Relaxed structures from a DFT study of one Mo atom on free-standing graphene with a six-atom hole (one ring) whose 6 rim atoms each carry one H

They can include metastable forms and reference structures, such as a clean host or a free molecule. Learned potentials proposed many of the starting structures, and made any amorphous part.

A slab (C66H6Mo, net moment 2 μB), relaxed in r2SCAN+rVV10:
73
Lattice="14.7285 0 0 -7.3642 12.7552 0 0 0 14" pbc="T T F"
H 13.134 0.905 6.141
H 1.59 0.905 6.179
C -0.001 2.844 6.197
C -1.24 3.535 6.179
C 1.238 3.535 6.188
C -1.242 4.965 6.207
C 1.24 4.965 6.21
C -0.001 5.679 6.218
C 2.517 1.441 6.284
C 12.208 1.441 6.255
H -0.001 1.771 6.257
C 2.49 2.822 6.286
C 12.236 2.822 6.268
C -2.48 5.681 6.312
C 2.478 5.681 6.316
C -0.001 7.108 6.312
C -1.224 7.801 6.347
C 1.222 7.801 6.346
C 3.697 0.719 6.387
C 6.145 0.706 6.45
C 8.582 0.706 6.442
C 11.029 0.718 6.363
C 4.919 1.419 6.428
C 9.807 1.419 6.413
C 4.915 2.836 6.417
C 9.811 2.836 6.405
C 3.699 3.544 6.362
C 6.144 3.549 6.446
C 8.582 3.549 6.441
C 11.027 3.543 6.35
C 3.692 4.972 6.364
C 6.142 4.963 6.447
C 8.584 4.962 6.445
C 11.034 4.972 6.359
C 4.913 5.676 6.42
C 9.814 5.676 6.418
C -2.466 7.086 6.352
C 2.464 7.086 6.351
C 4.909 7.087 6.434
C 9.818 7.087 6.437
C -3.685 7.792 6.412
C 3.683 7.793 6.408
C -3.678 9.213 6.436
C -1.223 9.21 6.392
C 1.221 9.211 6.388
C 3.676 9.213 6.427
C -2.454 9.921 6.422
C -0.001 9.918 6.4
C 2.452 9.921 6.413
C -2.447 11.333 6.43
C -0.001 11.34 6.424
C 2.445 11.333 6.416
C -3.674 12.033 6.431
C -1.221 12.047 6.434
C 1.218 12.047 6.426
C 3.671 12.033 6.409
C 7.363 1.414 6.455
C 7.363 2.84 6.455
C 7.363 5.669 6.461
C 7.363 7.091 6.472
C 6.138 7.795 6.47
C 8.588 7.795 6.473
C 6.146 9.208 6.485
C 8.58 9.208 6.492
C -4.896 9.929 6.475
C 4.894 9.929 6.461
C 7.363 9.87 6.504
H 7.363 10.946 6.513
C -4.858 11.314 6.476
C 4.856 11.314 6.452
H -5.787 11.857 6.515
H 5.785 11.857 6.485
Mo -0.007 4.205 7.859

A slab (C66H6Mo), relaxed in r2SCAN+rVV10:
73
Lattice="14.7285 0 0 -7.3642 12.7552 0 0 0 14" pbc="T T F"
H 7.417 10.858 5.755
H 5.765 11.855 5.996
C 6.123 9.203 6.336
C 4.881 9.921 6.285
C 4.868 11.325 6.276
C 6.131 7.778 6.428
C 3.659 9.209 6.406
C 7.363 9.951 6.352
C 3.67 12.047 6.411
C 8.58 0.716 6.527
C 11.033 0.727 6.478
C 9.804 1.429 6.514
C 12.219 1.451 6.532
C 9.811 2.844 6.543
C 8.581 3.556 6.55
C 6.133 4.964 6.529
C 8.584 4.966 6.547
C 4.903 5.67 6.514
C 7.358 5.675 6.52
C 2.451 7.089 6.515
C 4.901 7.081 6.458
C 7.354 7.088 6.481
C 1.222 7.802 6.531
C 3.672 7.793 6.454
C 8.592 7.813 6.51
C -3.673 9.209 6.548
C 1.219 9.216 6.515
C 8.598 9.211 6.478
C -4.896 9.92 6.526
C -0.005 9.924 6.545
C 2.445 9.926 6.463
C -0.005 11.346 6.547
C 2.448 11.346 6.475
C 1.219 12.057 6.524
C 3.679 0.727 6.611
C 6.136 0.715 6.569
H 13.148 0.904 6.555
C 2.5 1.45 6.636
C 4.909 1.426 6.589
C 7.356 1.423 6.552
H -0.005 1.82 6.644
C 2.463 2.836 6.621
C 4.906 2.84 6.579
C 7.357 2.844 6.553
C 12.256 2.834 6.569
C -0.005 2.897 6.629
C -1.221 3.557 6.604
C 1.214 3.558 6.621
C 3.683 3.55 6.588
C 6.136 3.55 6.556
C 11.034 3.553 6.559
C -1.23 4.972 6.593
C 1.224 4.971 6.591
C 3.678 4.967 6.554
C 11.038 4.972 6.57
C -2.459 5.679 6.579
C -0.003 5.676 6.586
C 2.453 5.676 6.556
C 9.816 5.68 6.558
C -2.455 7.088 6.571
C -0.002 7.096 6.564
C 9.82 7.095 6.552
C -3.68 7.795 6.557
C -1.226 7.8 6.567
C -1.224 9.215 6.561
C -2.454 9.924 6.562
C -4.867 11.313 6.57
C -2.453 11.338 6.569
H -5.81 11.834 6.616
C -3.689 12.036 6.587
C -1.228 12.052 6.565
H 1.569 0.91 6.658
Mo 6.342 10.288 8.245

A slab (C66H6Mo, net moment 2 μB), relaxed in r2SCAN+rVV10:
73
Lattice="14.7285 0 0 -7.3642 12.7552 0 0 0 14" pbc="T T F"
H -5.71 11.887 5.755
H 7.327 10.952 5.997
C 8.56 9.219 6.283
C -4.927 9.936 6.334
C 7.337 9.908 6.272
C 9.799 7.107 6.449
C 8.565 7.804 6.401
C -3.687 9.23 6.425
C 6.113 9.233 6.406
C -4.955 11.384 6.353
C 3.673 0.751 6.528
C 4.9 1.455 6.549
C 6.115 4.989 6.541
C 8.566 4.989 6.525
C 11.023 4.993 6.549
C -2.48 5.699 6.547
C 4.883 5.699 6.544
C 7.34 5.694 6.511
C 9.798 5.698 6.509
C -2.476 7.111 6.508
C 2.428 7.112 6.549
C 4.879 7.114 6.521
C 7.338 7.111 6.458
C -3.699 7.816 6.453
C -1.25 7.824 6.525
C 1.198 7.823 6.55
C 3.653 7.818 6.524
C 6.108 7.823 6.47
C -1.253 9.24 6.519
C 1.193 9.24 6.548
C 3.647 9.236 6.51
C -2.479 9.944 6.48
C -0.026 9.947 6.546
C 2.425 9.949 6.54
C 4.868 9.949 6.471
C 4.835 11.338 6.52
C -2.488 11.378 6.512
H 5.772 11.87 6.535
C -3.695 12.082 6.48
C 6.121 0.741 6.557
C 8.564 0.741 6.575
C 11.021 0.752 6.597
H 1.559 0.917 6.615
H 13.132 0.935 6.642
C 7.346 1.448 6.568
C 2.481 1.473 6.57
C 9.79 1.452 6.586
C 12.2 1.473 6.623
C -0.022 2.92 6.63
C 2.444 2.854 6.584
C 4.891 2.868 6.561
C 7.344 2.869 6.563
C 9.794 2.866 6.578
C 12.238 2.861 6.614
C -1.242 3.581 6.615
C 1.193 3.58 6.607
C 3.666 3.575 6.567
C 6.12 3.578 6.558
C 8.565 3.576 6.558
C 11.018 3.575 6.583
C -1.25 4.994 6.582
C 1.203 4.995 6.586
C 3.661 4.993 6.562
C -0.024 5.699 6.575
C 2.431 5.702 6.566
C -0.024 7.119 6.552
C -0.028 11.372 6.557
C 2.422 11.363 6.555
C -1.252 12.082 6.553
C 1.195 12.076 6.568
C 3.656 12.061 6.562
H -0.02 1.843 6.651
Mo -5.748 10.661 8.245

A slab (C66H6Mo, net moment 2 μB), relaxed in r2SCAN+rVV10:
73
Lattice="14.7285 0 0 -7.3642 12.7552 0 0 0 14" pbc="T T F"
H -0.797 1.387 5.108
C -0.469 1.566 6.129
H 1.715 0.973 6.832
C 2.558 1.489 7.326
C 2.542 2.9 7.434
C 1.309 3.588 7.429
C 3.71 0.745 7.591
H -5.769 11.883 7.609
Mo 0.04 2.029 7.732
C 3.746 3.589 7.694
C 1.25 4.962 7.684
C -4.841 11.335 7.675
C -3.655 12.055 7.666
C 4.934 1.444 7.779
C 4.946 2.863 7.799
C 3.713 4.999 7.788
C 2.479 5.692 7.773
C -4.881 9.952 7.8
C -2.429 11.353 7.803
C 6.155 0.729 7.902
C 6.163 3.573 7.926
C 6.157 4.99 7.945
C 0.011 5.66 7.877
C 4.932 5.705 7.902
C 0.013 7.08 7.908
C 2.474 7.103 7.887
C 1.238 7.805 7.91
C 8.604 7.823 7.95
C -3.661 9.231 7.864
C -1.208 9.219 7.928
C 8.595 9.236 7.884
C -2.436 9.937 7.865
C 7.377 9.901 7.925
H 7.376 10.979 7.892
C -1.206 12.065 7.891
C 7.375 1.437 8.012
C 7.375 2.861 8.017
C 7.378 5.697 7.997
C -2.444 7.099 7.994
C 4.925 7.113 7.957
C 7.378 7.118 7.978
C 9.832 7.113 7.983
C -3.666 7.813 7.952
C -1.211 7.803 7.951
C 3.694 7.814 7.96
C 6.153 7.823 7.984
C 1.236 9.219 7.979
C 3.689 9.232 8.044
C 6.161 9.238 8.002
C 0.013 9.931 7.963
C 0.014 11.355 7.983
C 8.598 0.728 8.105
C 8.589 3.573 8.095
C -1.217 4.948 8.074
C 8.598 4.99 8.056
C 11.046 4.997 8.135
C -2.445 5.686 8.089
C 9.825 5.704 8.061
C 2.463 9.937 8.059
C 4.909 9.953 8.087
C 2.457 11.353 8.147
C 1.232 12.065 8.089
C 9.819 1.444 8.212
C 9.808 2.864 8.197
C -1.259 3.554 8.248
C 11.013 3.587 8.243
C 4.871 11.336 8.204
H 5.801 11.883 8.217
C 11.051 0.744 8.348
C 3.685 12.055 8.259
C 12.231 2.896 8.396
C 12.208 1.494 8.543
H 13.109 0.969 8.892

A slab (C66H6Mo, net moment 2 μB), relaxed in r2SCAN+rVV10:
73
Lattice="14.7285 0 0 -7.3642 12.7552 0 0 0 14" pbc="T T F"
H 0.002 0.708 5.535
C 0.001 1.775 5.765
Mo -0.001 3.46 6.19
C -1.37 3.602 7.56
C 1.368 3.602 7.559
H 1.593 0.975 7.742
H 13.132 0.975 7.738
C 2.523 2.858 7.935
C 12.203 2.858 7.934
C -1.265 4.989 7.861
C 1.263 4.99 7.861
C -0.001 5.681 7.887
C 2.527 1.471 7.969
C 12.199 1.471 7.965
C -2.475 5.705 8.12
C 2.473 5.705 8.119
C -0.001 7.105 8.069
C 3.685 0.749 8.23
C 11.041 0.748 8.226
C 3.711 3.575 8.209
C 11.015 3.575 8.208
C 3.695 4.995 8.232
C 11.032 4.995 8.233
C -2.463 7.112 8.212
C 2.46 7.112 8.21
C -1.224 7.816 8.171
C 1.221 7.816 8.169
C 4.914 1.446 8.349
C 9.812 1.446 8.346
C -3.683 7.818 8.327
C 3.68 7.818 8.324
C -3.678 9.238 8.349
C -1.222 9.229 8.26
C 1.22 9.229 8.259
C 3.675 9.238 8.345
C -2.453 9.943 8.318
C -0.001 9.939 8.278
C 2.45 9.943 8.315
C -2.449 11.358 8.332
C -0.001 11.362 8.337
C 2.446 11.358 8.328
C -3.678 12.061 8.313
C 3.675 12.061 8.309
C 6.14 0.731 8.403
C 8.586 0.731 8.401
C 7.363 1.439 8.438
C 4.919 2.861 8.355
C 9.807 2.861 8.353
C 6.143 3.572 8.44
C 8.582 3.573 8.44
C 6.14 4.986 8.439
C 8.586 4.986 8.439
C 4.91 5.7 8.369
C 9.816 5.699 8.37
C 4.906 7.111 8.385
C 9.82 7.111 8.388
C 6.136 7.818 8.442
C 8.59 7.818 8.444
C 6.145 9.233 8.444
C 8.581 9.232 8.446
C -4.897 9.956 8.4
C 4.895 9.956 8.396
C -4.862 11.343 8.375
C 4.859 11.343 8.37
H -5.785 11.897 8.418
H 5.782 11.897 8.411
C -1.222 12.071 8.355
C 1.22 12.071 8.353
C 7.363 2.863 8.462
C 7.363 5.693 8.462
C 7.363 7.114 8.459
C 7.363 9.894 8.46
H 7.363 10.971 8.465

A slab (C66H6Mo), relaxed in r2SCAN+rVV10:
73
Lattice="14.7285 0 0 -7.3642 12.7552 0 0 0 14" pbc="T T F"
H 12.919 0.985 5.625
C 12.273 1.381 6.419
H -0.038 1.8 6.462
C 12.254 2.834 6.538
C -0.021 2.877 6.517
C -1.246 3.55 6.543
C 11.005 0.681 6.585
C 1.192 3.535 6.608
C -1.25 4.963 6.632
C 8.561 0.691 6.73
C 2.474 1.43 6.731
C 7.339 1.4 6.748
C 9.785 1.402 6.682
C 2.444 2.812 6.672
C 4.889 2.819 6.738
C 7.344 2.817 6.745
C 9.796 2.812 6.68
C 3.666 3.529 6.703
C 6.12 3.526 6.748
C 8.575 3.521 6.73
C 11.043 3.522 6.653
C 3.664 4.946 6.708
C 11.032 4.947 6.712
C 1.204 4.954 6.653
C 4.888 5.647 6.748
C -2.478 5.662 6.698
C -0.021 5.662 6.66
C 2.435 5.659 6.694
C -0.02 7.08 6.708
C 2.436 7.071 6.718
C -1.248 7.785 6.742
C 1.204 7.781 6.723
C 3.665 7.777 6.748
C 1.202 9.196 6.744
C -0.032 11.322 6.748
C 2.405 11.313 6.738
C 1.19 12.029 6.727
C 3.636 12.023 6.708
C 3.659 0.706 6.781
C 6.114 0.691 6.764
H 1.54 0.896 6.755
C 4.889 1.404 6.761
C 6.119 4.938 6.76
C 8.572 4.94 6.762
C 7.349 5.642 6.784
C 9.804 5.651 6.767
C -2.479 7.078 6.751
C 4.887 7.063 6.773
C 7.346 7.062 6.827
C 9.8 7.063 6.814
C -3.7 7.778 6.805
C 6.116 7.763 6.828
C -3.7 9.195 6.833
C -1.248 9.196 6.767
C 3.668 9.199 6.766
C -2.477 9.905 6.804
C -0.024 9.904 6.751
C 2.427 9.905 6.756
C -2.478 11.321 6.803
C -3.705 12.02 6.833
C -1.252 12.032 6.77
C 8.57 7.769 6.855
C 6.122 9.178 6.881
C 8.556 9.189 6.898
C 7.341 9.849 6.913
C -4.919 9.912 6.885
C 4.889 9.901 6.854
H 7.306 10.93 6.918
C -4.889 11.296 6.896
C 4.857 11.315 6.94
H -5.82 11.833 6.96
Mo 12.933 0.069 7.964
H -0.104 0.262 8.375

A slab (C66H6Mo), relaxed in r2SCAN+rVV10:
73
Lattice="14.7285 0 0 -7.3642 12.7552 0 0 0 14" pbc="T T F"
H 13.022 1.096 5.32
C 12.216 1.555 5.878
C 11.001 0.857 6.115
H -0.013 1.855 6.316
C 12.271 2.922 6.285
C 0.01 2.924 6.47
C -1.207 3.609 6.476
C 11.04 3.591 6.578
C 9.821 1.444 6.712
C 9.8 2.881 6.676
C 1.224 3.556 6.712
C -1.219 5.001 6.732
H 1.58 0.897 6.839
C 2.473 2.823 6.837
C 11.049 4.995 6.806
C -2.452 5.7 6.844
C 2.511 1.438 6.895
C 8.59 3.566 6.868
C 1.235 4.968 6.871
C 0.01 5.683 6.883
C 3.694 0.716 7.04
C 8.624 0.692 7.039
C 4.929 1.412 7.044
C 7.396 1.403 7.028
C 4.92 2.825 7.003
C 7.377 2.832 6.955
C 3.695 3.536 6.951
C 6.154 3.534 7.014
C 3.691 4.952 7.038
C 8.592 4.975 6.984
C 2.464 5.662 7.038
C 9.825 5.686 6.984
C -2.45 7.101 7.032
C 6.164 0.702 7.101
C 6.148 4.948 7.096
C 7.371 5.662 7.131
C 0.01 7.093 7.056
C -1.214 7.803 7.098
C 4.915 5.651 7.16
C 2.462 7.066 7.199
C 9.827 7.089 7.152
C -3.673 7.798 7.158
C 1.233 7.784 7.192
C -1.21 9.214 7.195
C -2.444 9.922 7.215
C -2.434 11.336 7.186
C 0.032 11.342 7.246
C -3.67 12.032 7.173
C -1.198 12.045 7.16
C 4.912 7.051 7.349
C 7.372 7.071 7.311
C 8.597 7.783 7.322
C -3.67 9.213 7.253
C 1.233 9.192 7.317
C 0.017 9.915 7.266
C -4.854 11.311 7.302
H -5.787 11.852 7.34
C 1.268 12.045 7.296
C 3.683 7.756 7.384
C -4.894 9.925 7.361
C 6.143 7.751 7.47
C 8.584 9.193 7.481
C 2.451 9.884 7.541
C 3.675 9.156 7.615
C 2.455 11.297 7.642
C 6.15 9.141 7.733
C 7.368 9.824 7.723
Mo 11.647 1.046 7.938
C 4.891 9.821 7.904
H 7.355 10.894 7.871
C 3.64 11.897 8.13
C 4.797 11.157 8.301
H 5.696 11.651 8.68

A slab (C66H6Mo, net moment 2 μB), relaxed in r2SCAN+rVV10:
73
Lattice="14.7285 0 0 -7.3642 12.7552 0 0 0 14" pbc="T T F"
Mo 4.706 12.382 5.75
H 1.565 0.905 7.333
C -4.867 11.304 7.346
H -5.8 11.84 7.316
C 3.68 0.717 7.368
C 6.134 0.702 7.442
C 2.497 1.443 7.358
C 4.909 1.415 7.405
C 2.462 2.825 7.391
C 4.906 2.83 7.413
C 1.21 3.549 7.429
C 3.683 3.541 7.406
C 6.136 3.539 7.435
C 1.222 4.966 7.437
C 3.681 4.959 7.419
C 6.134 4.951 7.432
C 2.454 5.672 7.426
C 4.903 5.659 7.426
C 7.36 5.657 7.436
C -2.462 7.086 7.445
C -0.002 7.091 7.448
C 2.455 7.083 7.438
C 4.903 7.074 7.437
C 7.36 7.076 7.431
C 9.815 7.079 7.429
C -3.685 7.789 7.426
C -1.231 7.796 7.445
C 3.683 7.788 7.443
C 6.131 7.775 7.444
C 8.584 7.783 7.423
C -3.682 9.206 7.404
C -1.229 9.207 7.441
C 8.571 9.202 7.402
C -4.903 9.922 7.377
C -2.46 9.916 7.415
C 7.356 9.861 7.419
H 7.336 10.938 7.374
C -2.457 11.331 7.406
C -3.684 12.03 7.366
C -1.231 12.044 7.444
C 8.576 0.706 7.545
C 7.357 1.411 7.484
H -0.013 1.811 7.46
C 7.359 2.832 7.469
C 9.81 2.835 7.537
C -0.006 2.889 7.473
C 8.582 3.541 7.484
C 11.042 3.544 7.527
C -1.225 3.554 7.525
C -1.232 4.968 7.484
C 8.584 4.955 7.453
C 11.042 4.963 7.475
C -2.463 5.673 7.471
C -0.004 5.67 7.454
C 9.816 5.667 7.451
C 1.221 7.794 7.45
C 1.221 9.21 7.478
C 3.691 9.211 7.484
C 6.135 9.189 7.464
C -0.006 9.916 7.469
C 2.444 9.92 7.517
C 4.905 9.904 7.515
C -0.011 11.334 7.485
C 1.211 12.041 7.541
C 9.797 1.426 7.594
C 12.26 2.835 7.592
C 2.429 11.324 7.57
C 4.929 11.344 7.646
C 11.025 0.723 7.713
C 12.233 1.438 7.725
C 3.661 12.043 7.661
H 13.143 0.923 7.994
H 5.738 11.746 8.25

A slab (C66H6Mo), relaxed in r2SCAN+rVV10:
73
Lattice="14.7285 0 0 -7.3642 12.7552 0 0 0 14" pbc="T T F"
H -5.919 12.743 6.076
H 7.151 12.742 6.54
H -0.005 1.857 7.163
H 7.353 10.903 7.248
C 0.024 2.898 7.494
C 2.501 1.418 7.589
C 2.491 2.821 7.582
C 1.249 3.551 7.574
C 8.613 9.206 7.633
C -4.875 9.936 7.629
C 7.387 9.858 7.566
C -4.865 11.34 7.62
Mo 1.03 0.004 7.671
C 3.729 0.722 7.663
C 4.949 1.423 7.716
C 4.941 2.837 7.713
C 12.285 2.833 7.734
C 3.711 3.539 7.664
C -1.194 3.551 7.655
C -1.201 4.965 7.729
C 1.253 4.963 7.686
C 3.709 4.96 7.712
C 0.027 5.668 7.721
C 2.484 5.669 7.723
C -3.656 7.796 7.736
C 8.617 7.793 7.731
C -3.654 9.218 7.698
C 6.17 9.205 7.716
C -2.425 9.92 7.734
C -2.416 11.333 7.73
C -3.636 12.035 7.675
C 6.175 0.708 7.763
C 8.615 0.709 7.812
C 11.069 0.723 7.846
H 13.185 0.915 7.842
C 7.395 1.417 7.79
C 9.841 1.423 7.817
C 12.249 1.45 7.818
C 7.392 2.84 7.785
C 9.844 2.838 7.795
C 6.168 3.547 7.759
C 8.613 3.549 7.792
C 11.065 3.549 7.763
C 6.167 4.961 7.766
C 8.615 4.962 7.78
C 11.069 4.968 7.761
C -2.432 5.674 7.761
C 4.933 5.668 7.758
C 7.39 5.667 7.775
C 9.846 5.674 7.771
C -2.431 7.087 7.759
C 0.026 7.089 7.757
C 2.482 7.082 7.762
C 4.932 7.081 7.78
C 7.391 7.088 7.76
C 9.848 7.087 7.751
C -1.198 7.795 7.764
C 1.251 7.794 7.772
C 3.704 7.787 7.774
C 6.163 7.789 7.772
C -1.197 9.209 7.768
C 1.249 9.207 7.797
C 3.7 9.206 7.789
C 0.027 9.916 7.791
C 2.479 9.918 7.81
C 4.92 9.922 7.785
C 0.03 11.339 7.795
C 2.476 11.333 7.826
C -1.19 12.048 7.767
C 1.251 12.047 7.814
C 4.884 11.305 7.869
H 5.819 11.839 7.924
C 3.704 12.033 7.86

A slab (C66H6Mo), relaxed in r2SCAN+rVV10:
73
Lattice="14.7285 0 0 -7.3642 12.7552 0 0 0 14" pbc="T T F"
H 1.657 0.914 5.184
C 2.507 1.439 5.642
C 2.495 2.853 5.754
C 1.266 3.54 5.847
C 3.673 0.693 5.881
C 4.903 1.392 6.026
C 4.92 2.813 6.03
C 3.716 3.537 5.958
C -4.867 11.282 6.018
H -5.798 11.826 5.986
C -3.685 12.005 5.975
C 6.13 0.678 6.14
C 6.144 3.519 6.138
C 1.217 4.911 6.122
C 3.684 4.948 6.066
C 2.446 5.643 6.116
C -4.905 9.898 6.138
C -2.456 11.304 6.099
C 7.354 1.384 6.231
C 7.36 2.808 6.223
C 6.137 4.936 6.17
C 7.36 5.64 6.238
C 4.908 5.652 6.156
C 2.448 7.053 6.236
C 4.902 7.059 6.241
C -3.685 9.18 6.197
C 8.574 9.18 6.218
C -2.461 9.889 6.19
C -1.231 12.015 6.159
C 8.574 0.675 6.35
C 8.579 3.516 6.319
C 8.583 4.932 6.305
C 7.358 7.062 6.254
C 9.815 7.058 6.3
C -3.688 7.762 6.295
C 1.211 7.755 6.287
C 3.67 7.762 6.276
C 6.131 7.767 6.276
C 8.585 7.765 6.252
C -1.232 9.175 6.278
C 1.21 9.17 6.312
C 6.139 9.183 6.335
C 7.355 9.843 6.279
C -0.012 9.884 6.286
H 7.355 10.921 6.287
C -0.013 11.307 6.265
Mo 0.041 2.037 6.44
C -0.014 5.607 6.43
C 9.813 5.644 6.373
C -0.012 7.036 6.358
C -2.465 7.056 6.391
C -1.233 7.759 6.361
C 3.665 9.181 6.368
C 2.439 9.886 6.373
C 4.885 9.901 6.432
C 2.431 11.302 6.449
C 1.207 12.015 6.36
C 9.798 1.387 6.494
C 9.799 2.806 6.466
C 11.028 4.943 6.527
C 11.005 3.523 6.613
C -2.466 5.649 6.555
C 4.842 11.281 6.581
C 3.654 12.003 6.605
C 11.011 0.688 6.718
C -1.24 4.943 6.714
H 5.77 11.829 6.651
C 12.181 2.827 6.975
C 12.154 1.428 7.056
C -1.323 3.572 7.185
H 12.995 0.911 7.53
C -0.258 3.006 8.002
H 0.258 3.507 8.816

A slab (C66H6Mo, net moment 2 μB), relaxed in r2SCAN+rVV10:
73
Lattice="14.7285 0 0 -7.3642 12.7552 0 0 0 14" pbc="T T F"
H 13.111 1.012 5.755
H 5.782 11.833 5.989
C 11.031 0.712 6.342
C 4.875 11.319 6.268
C 3.666 12.033 6.284
C 9.799 1.432 6.435
C 12.3 1.411 6.36
C 4.902 9.92 6.398
C 2.439 11.33 6.405
C 8.581 0.714 6.466
C 7.36 1.421 6.528
C 7.364 2.84 6.54
C 9.814 2.835 6.486
C 12.274 2.851 6.492
C 8.591 3.545 6.525
C 11.061 3.545 6.518
C -1.223 3.566 6.547
C 8.591 4.961 6.546
C 7.368 5.664 6.546
C 4.907 7.082 6.522
C 7.366 7.085 6.533
C 1.226 7.8 6.547
C 3.684 7.793 6.52
C 6.138 7.787 6.503
C 8.592 7.789 6.55
C 1.224 9.214 6.515
C 3.683 9.211 6.466
C 6.145 9.201 6.461
C 0.001 9.923 6.534
C 2.452 9.921 6.459
C 7.364 9.867 6.512
H 7.357 10.944 6.527
C -0.002 11.344 6.523
C 1.218 12.05 6.46
C 6.139 0.712 6.575
C 4.913 1.424 6.619
C 4.91 2.839 6.606
C -0.003 2.895 6.605
C 3.688 3.55 6.618
C 6.14 3.549 6.57
C 1.212 3.554 6.621
C -1.227 4.981 6.561
C 1.225 4.973 6.59
C 3.685 4.967 6.586
C 6.139 4.959 6.557
C 11.052 4.967 6.555
C -2.456 5.682 6.561
C 0.001 5.679 6.575
C 2.456 5.677 6.58
C 4.908 5.669 6.557
C 9.825 5.672 6.555
C -2.456 7.097 6.571
C 0.002 7.099 6.566
C 2.457 7.088 6.55
C 9.823 7.083 6.564
C -3.677 7.797 6.575
C -1.224 7.805 6.568
C -3.675 9.215 6.594
C -1.223 9.216 6.567
C 8.58 9.207 6.56
C -4.897 9.93 6.608
C -2.453 9.925 6.593
C -2.45 11.34 6.609
C -1.224 12.053 6.573
C 3.686 0.725 6.662
H 1.57 0.915 6.717
C 2.503 1.451 6.686
H -0.024 1.819 6.659
C 2.467 2.833 6.652
C -4.861 11.312 6.654
H -5.794 11.85 6.68
C -3.678 12.039 6.651
Mo 12.083 0.349 8.245

A slab (C66H6Mo), relaxed in r2SCAN+rVV10:
73
Lattice="14.7285 0 0 -7.3642 12.7552 0 0 0 14" pbc="T T F"
H 12.777 1.252 5.101
C 12.203 1.592 5.961
H -0.033 1.871 6.396
C 11.051 0.909 6.468
C 12.26 2.945 6.452
C -0.005 2.932 6.619
C -1.222 3.623 6.647
C 11.028 3.593 6.729
C 9.789 1.442 6.773
C 9.785 2.871 6.761
C 1.209 3.556 6.888
C -1.23 5.008 6.937
H 1.562 0.898 7.009
C 2.457 2.823 7.004
C 8.577 3.559 6.983
C 11.036 4.989 6.986
C -2.464 5.698 7.05
C 8.616 0.705 7.138
C 2.495 1.437 7.058
C 7.381 1.41 7.146
C 7.362 2.833 7.078
C 3.68 3.536 7.117
C 1.22 4.967 7.071
C 8.58 4.968 7.129
C -0.001 5.686 7.094
C 3.68 0.714 7.194
C 6.152 0.705 7.234
C 4.915 1.412 7.189
C 4.905 2.826 7.153
C 6.138 3.536 7.156
C 6.134 4.945 7.25
C 3.677 4.951 7.215
C 2.449 5.66 7.234
C 9.812 5.683 7.15
C -2.46 7.1 7.24
C 4.901 5.647 7.33
C 7.36 5.655 7.286
C 0 7.095 7.271
C 9.816 7.084 7.328
C -3.683 7.797 7.35
C -1.224 7.805 7.307
C -2.444 11.338 7.35
C -3.681 12.032 7.33
C -1.209 12.048 7.307
C 2.449 7.064 7.399
C 1.223 7.786 7.401
C -3.678 9.212 7.436
C -1.218 9.217 7.388
C -2.453 9.924 7.395
C 0.01 9.921 7.444
C 0.026 11.348 7.39
C 1.258 12.055 7.405
C 4.9 7.048 7.525
C 7.363 7.062 7.478
C 8.587 7.776 7.493
C 1.226 9.198 7.512
C -4.903 9.924 7.531
C -4.866 11.308 7.459
H -5.8 11.848 7.484
C 6.135 7.741 7.641
C 3.672 7.753 7.569
C 8.576 9.188 7.654
C 2.444 9.894 7.713
C 2.451 11.32 7.741
Mo 12.375 0.613 7.824
C 3.667 9.157 7.789
C 6.146 9.129 7.904
C 7.363 9.816 7.898
H 7.349 10.888 8.041
C 4.894 9.806 8.059
C 3.658 11.911 8.162
C 4.788 11.158 8.41
H 5.675 11.623 8.899

A slab (C66H6), relaxed in r2SCAN+rVV10:
72
Lattice="14.7285 0 0 -7.3642 12.7552 0 0 0 14" pbc="T T F"
H 13.151 0.913 6.927
C 12.219 1.451 6.943
H -0.004 1.822 6.928
C 12.255 2.836 6.95
C -0.004 2.898 6.945
C 3.682 0.727 7.012
C 6.138 0.713 6.998
C 8.581 0.713 6.98
C 11.037 0.727 6.96
H 1.569 0.913 7.008
C 4.911 1.426 6.999
C 7.36 1.42 6.986
C 9.809 1.426 6.969
C 2.501 1.452 7
C 2.464 2.836 6.978
C 4.907 2.841 6.986
C 7.36 2.843 6.982
C 9.813 2.84 6.97
C -1.222 3.559 6.951
C 1.213 3.559 6.963
C 3.685 3.551 6.979
C 6.137 3.551 6.983
C 8.582 3.551 6.978
C 11.035 3.551 6.965
C -1.231 4.973 6.968
C 1.222 4.973 6.97
C 3.68 4.971 6.975
C 6.136 4.963 6.982
C 8.584 4.963 6.985
C 11.04 4.971 6.979
C -2.463 5.678 6.981
C -0.004 5.676 6.973
C 2.454 5.678 6.975
C 4.903 5.675 6.98
C 7.36 5.668 6.989
C 9.816 5.675 6.99
C -2.461 7.09 6.997
C -0.004 7.097 6.984
C 2.452 7.09 6.98
C 4.902 7.086 6.986
C 7.36 7.089 7.002
C 9.818 7.086 7.007
C -3.684 7.794 7.012
C -1.229 7.802 6.996
C 1.22 7.802 6.984
C 3.675 7.795 6.985
C 6.133 7.792 7
C 8.586 7.792 7.016
C -3.68 9.214 7.027
C -1.227 9.214 7.005
C 1.218 9.214 6.988
C 3.671 9.214 6.989
C 6.142 9.206 7.016
C 8.577 9.206 7.039
C -4.9 9.929 7.044
C -2.457 9.925 7.019
C -0.005 9.922 6.996
C 2.448 9.924 6.985
C 4.891 9.929 6.999
C 7.359 9.867 7.046
C -4.863 11.314 7.049
C -2.453 11.339 7.019
C -0.004 11.345 6.995
C 2.444 11.339 6.98
C 4.855 11.313 6.987
H 5.786 11.852 6.989
C -3.682 12.038 7.03
C 3.673 12.038 6.973
C -1.226 12.052 7.004
C 1.217 12.052 6.983
H 7.359 10.943 7.073
H -5.795 11.852 7.063
